Relaxed structures from a DFT study of these cases:
- the etch step (*Ge)2(*SiH)GeH + F2(g) → (*Ge)(*SiH)GeHF + *GeF (F2 breaking the Ge-Ge back bond) on Si0.5Ge0.5(100)-(2×1), with one H on each dimer atom
- the etch step F2(g) → F (on a further Si) + F (on its neighbour Ge and the site's own Ge), with the surface's Ge-Ge (the named bond) parted (the first reaction of F2 near the Ge-Ge back bond of (*Ge)2(*SiH)GeH) on Si0.5Ge0.5(100)-(2×1), with one H on each dimer atom

They can include metastable forms and reference structures, such as a clean host or a free molecule. Learned potentials proposed many of the starting structures, and made any amorphous part.

A slab (F2Ge28H24Si28), relaxed in r2SCAN+rVV10 with the first 32 atoms held:
82
Lattice="11.0667 0 0 0 11.0667 0 0 0 25" pbc="T T F"
H 3.598 0.842 6.015
H 9.121 0.841 6.005
H 4.704 1.916 6.021
H 10.257 1.954 6.036
H 0.807 3.582 6.037
H 6.372 3.599 6.016
H 1.93 4.685 6.029
H 7.483 4.721 6.046
H 9.133 6.326 6.044
H 3.584 6.371 6
H 4.724 7.489 6.036
H 10.237 7.505 6.044
H 0.831 9.102 6.049
H 6.342 9.119 6.042
H 1.928 10.234 6.016
H 7.467 10.225 6.018
Ge 2.767 0 6.959
Ge 8.3 0 6.959
Si 0 2.767 6.959
Ge 5.533 2.767 6.959
Ge 2.767 5.533 6.959
Si 8.3 5.533 6.959
Si 0 8.3 6.959
Si 5.533 8.3 6.959
Si 1.383 1.383 8.343
Ge 6.917 1.383 8.343
Si 4.15 4.15 8.343
Ge 9.683 4.15 8.343
Si 1.383 6.917 8.343
Si 6.917 6.917 8.343
Ge 4.15 9.683 8.343
Ge 9.683 9.683 8.343
Si 2.768 2.787 9.649
Si 0.035 5.522 9.689
Ge 5.53 5.531 9.726
Ge 2.751 8.28 9.74
Si 8.252 8.31 9.712
Si 5.555 11.047 9.724
Ge 11.049 0.049 9.762
Ge 8.328 2.739 9.788
Ge 4.139 1.382 11.013
Si 1.425 4.146 11.029
Ge 9.639 6.875 11.016
Si 1.376 9.695 11.046
Si 6.909 4.136 11.067
Si 9.707 1.41 11.242
Ge 4.17 6.933 11.221
Ge 6.919 9.708 11.215
Si 2.764 11.035 12.34
Si 0.166 2.762 12.437
Ge 5.529 2.788 12.433
Si 8.239 5.486 12.396
Ge 11.012 8.341 12.362
Ge 2.684 5.518 12.567
Ge 8.32 0.07 12.737
Si 5.551 8.306 12.652
Ge 9.873 4.271 13.698
Si 1.447 1.268 13.785
Si 4.048 9.743 13.826
Ge 4.115 4.098 13.921
Si 6.969 6.808 13.878
Ge 1.249 6.996 13.907
Si 9.749 9.604 13.939
Ge 6.765 1.498 14.101
F 9.18 2.873 14.581
Si 4.897 0.422 15.118
Ge 3.193 2.175 15.137
Ge 8.789 7.753 15.149
Ge 2.235 8.868 15.114
Si 0.489 10.595 15.064
Si 5.768 5.259 15.189
Si 10.533 6.04 15.172
Ge 6.889 3.24 15.916
H 5.195 5.917 16.401
H 5.205 0.01 16.518
H 10.915 5.593 16.538
H 0.172 11.032 16.454
H 2.738 2.529 16.559
H 8.368 8.116 16.58
H 2.638 8.512 16.552
F 8.312 3.7 16.838
H 6.006 2.656 17.048

A slab (F2Ge28H24Si28), relaxed in r2SCAN+rVV10 with the first 32 atoms held:
82
Lattice="11.0667 0 0 0 11.0667 0 0 0 25" pbc="T T F"
H 3.598 0.842 6.015
H 9.121 0.841 6.005
H 4.704 1.916 6.021
H 10.257 1.954 6.036
H 0.807 3.582 6.037
H 6.372 3.599 6.016
H 1.93 4.685 6.029
H 7.483 4.721 6.046
H 9.133 6.326 6.044
H 3.584 6.371 6
H 4.724 7.489 6.036
H 10.237 7.505 6.044
H 0.831 9.102 6.049
H 6.342 9.119 6.042
H 1.928 10.234 6.016
H 7.467 10.225 6.018
Ge 2.767 0 6.959
Ge 8.3 0 6.959
Si 0 2.767 6.959
Ge 5.533 2.767 6.959
Ge 2.767 5.533 6.959
Si 8.3 5.533 6.959
Si 0 8.3 6.959
Si 5.533 8.3 6.959
Si 1.383 1.383 8.343
Ge 6.917 1.383 8.343
Si 4.15 4.15 8.343
Ge 9.683 4.15 8.343
Si 1.383 6.917 8.343
Si 6.917 6.917 8.343
Ge 4.15 9.683 8.343
Ge 9.683 9.683 8.343
Si 5.534 0.008 9.701
Si 2.73 2.805 9.714
Si 0.052 5.504 9.712
Ge 5.527 5.536 9.725
Ge 2.751 8.282 9.739
Si 8.277 8.263 9.656
Ge -0.001 0.056 9.757
Ge 8.333 2.747 9.787
Ge 9.674 6.89 11.003
Ge 6.875 9.612 11.039
Si 1.411 9.725 11.049
Ge 4.178 1.428 11.06
Si 6.956 4.191 11.063
Si 9.706 1.398 11.228
Si 1.323 4.109 11.181
Ge 4.136 6.907 11.222
Ge 0.021 8.319 12.345
Si 2.757 0.037 12.366
Si 8.251 5.577 12.395
Ge 5.661 2.822 12.477
Ge 8.351 10.909 12.457
Ge 2.73 5.457 12.634
Si 5.496 8.371 12.568
Si 11.018 2.771 12.671
Ge 6.869 1.14 13.835
Si 6.963 6.993 13.779
Si 4.047 9.79 13.824
Si 1.466 1.328 13.862
Ge 1.283 6.972 13.923
Si 9.81 9.623 13.855
Ge 4.278 4.115 14.009
Ge 9.484 4.256 13.98
F 8.322 1.616 14.802
Si 4.997 0.416 15.145
Si 10.486 6.106 15.135
Ge 8.787 7.864 15.091
Ge 2.242 8.874 15.116
Si 0.503 10.61 15.062
Ge 3.309 2.189 15.18
Si 5.866 5.498 15.178
Ge 7.694 4.051 15.772
F 6.622 2.697 16.246
H 5.284 6.14 16.393
H 10.826 5.764 16.547
H 8.343 8.261 16.507
H 0.119 10.981 16.455
H 5.375 11.03 16.51
H 2.895 2.508 16.623
H 2.662 8.544 16.557
H 8.414 4.309 17.108
